Relaxed structures: Im-3m Mo(110) on Pm-3m ZrIr3(110)

6 cells of Mo(110) on 2 of ZrIr3(110), with [1-1-1] along [1-10]; the film is strained by +2.2% and +2.2% in the plane and −1.7% along its normal. The learned potential PET-MAD placed the film on the substrate, for up to three pairs of terminations. DFT then relaxed up to 6 Å on each side of the interface, with the rest of the substrate held and the rest of the film rigid, and the same atoms of each slab alone.

The strained slab of Im-3m Mo(110) alone (Mo36), relaxed in r2SCAN+rVV10:
36
Lattice="0 5.5759 0 -7.8855 0 0 0 0 24" pbc="T T F"
Mo -1.329 0.473 6.639
Mo -3.958 1.402 6.639
Mo -6.586 2.332 6.639
Mo -1.329 3.261 6.639
Mo -3.958 4.19 6.639
Mo -6.586 5.119 6.639
Mo -5.272 0.473 8.69
Mo -0.015 1.402 8.69
Mo -2.643 2.332 8.69
Mo -5.272 3.261 8.69
Mo -0.015 4.19 8.69
Mo -2.643 5.119 8.69
Mo -1.329 0.473 10.897
Mo -3.958 1.402 10.897
Mo -6.586 2.332 10.897
Mo -1.329 3.261 10.897
Mo -3.958 4.19 10.897
Mo -6.586 5.119 10.897
Mo -5.273 0.473 13.08
Mo -0.016 1.402 13.08
Mo -2.644 2.332 13.08
Mo -5.273 3.261 13.08
Mo -0.016 4.19 13.08
Mo -2.644 5.12 13.08
Mo -1.328 0.474 15.283
Mo -3.956 1.403 15.283
Mo -6.585 2.332 15.283
Mo -1.328 3.262 15.283
Mo -3.956 4.191 15.283
Mo -6.585 5.12 15.283
Mo -5.27 0.472 17.343
Mo -0.013 1.401 17.343
Mo -2.641 2.331 17.343
Mo -5.27 3.26 17.343
Mo -0.013 4.189 17.343
Mo -2.641 5.119 17.343

The interface (Ir30Mo36Zr10), relaxed in r2SCAN+rVV10:
76
Lattice="0 5.5759 0 -7.8855 0 0 0 0 38.4" pbc="T T F"
Ir -5.913 1.425 6.524
Ir -1.971 1.425 6.524
Ir -5.91 4.158 6.522
Ir -1.968 4.158 6.522
Zr -7.884 0.005 7.744
Zr -3.941 0.005 7.744
Ir -7.882 2.791 7.739
Ir -3.939 2.791 7.739
Ir -5.913 1.381 9.167
Ir -1.97 1.381 9.167
Ir -5.915 4.195 9.167
Ir -1.972 4.195 9.167
Ir -7.884 0.001 10.56
Ir -3.941 0.001 10.56
Zr -3.944 2.791 10.551
Zr -0.001 2.791 10.551
Ir -5.914 1.394 11.944
Ir -1.971 1.394 11.944
Ir -5.914 4.182 11.944
Ir -1.971 4.182 11.944
Zr -3.943 0 13.338
Zr 0 0 13.338
Ir -3.943 2.788 13.338
Ir 0 2.788 13.338
Ir -5.914 1.398 14.735
Ir -1.982 1.399 14.74
Ir -5.917 4.179 14.738
Ir -1.972 4.176 14.744
Ir -3.946 0.013 16.104
Zr -3.945 2.806 16.117
Zr -0.002 2.766 16.067
Ir -0.004 5.563 16.116
Ir -5.93 1.417 17.55
Ir -1.95 4.15 17.546
Ir -1.988 1.431 17.556
Ir -5.917 4.157 17.571
Zr -3.96 5.472 18.746
Zr -7.878 0.119 18.778
Ir -7.871 2.91 18.911
Ir -4.002 2.677 19.006
Mo -5.583 1.407 20.952
Mo -2.809 3.411 21.029
Mo -5.6 4.203 20.973
Mo -2.818 0.575 21.167
Mo -0.274 2.247 21.202
Mo -0.287 5.056 21.333
Mo -4.242 2.366 23.181
Mo -4.234 5.135 23.193
Mo -6.816 0.471 23.287
Mo -1.628 1.414 23.313
Mo -6.8 3.234 23.267
Mo -1.595 4.174 23.315
Mo -2.923 0.486 25.434
Mo -5.523 1.399 25.438
Mo -2.921 3.267 25.447
Mo -5.519 4.19 25.434
Mo -0.269 5.114 25.445
Mo -0.263 2.333 25.461
Mo -6.85 0.472 27.622
Mo -1.593 1.401 27.622
Mo -4.221 2.331 27.622
Mo -6.85 3.26 27.622
Mo -1.593 4.189 27.622
Mo -4.221 5.119 27.622
Mo -2.905 0.473 29.825
Mo -5.534 1.402 29.825
Mo -0.277 2.332 29.825
Mo -2.905 3.261 29.825
Mo -5.534 4.19 29.825
Mo -0.277 5.12 29.825
Mo -6.847 0.471 31.884
Mo -1.59 1.401 31.884
Mo -4.218 2.33 31.884
Mo -6.847 3.259 31.884
Mo -1.59 4.189 31.884
Mo -4.218 5.118 31.884
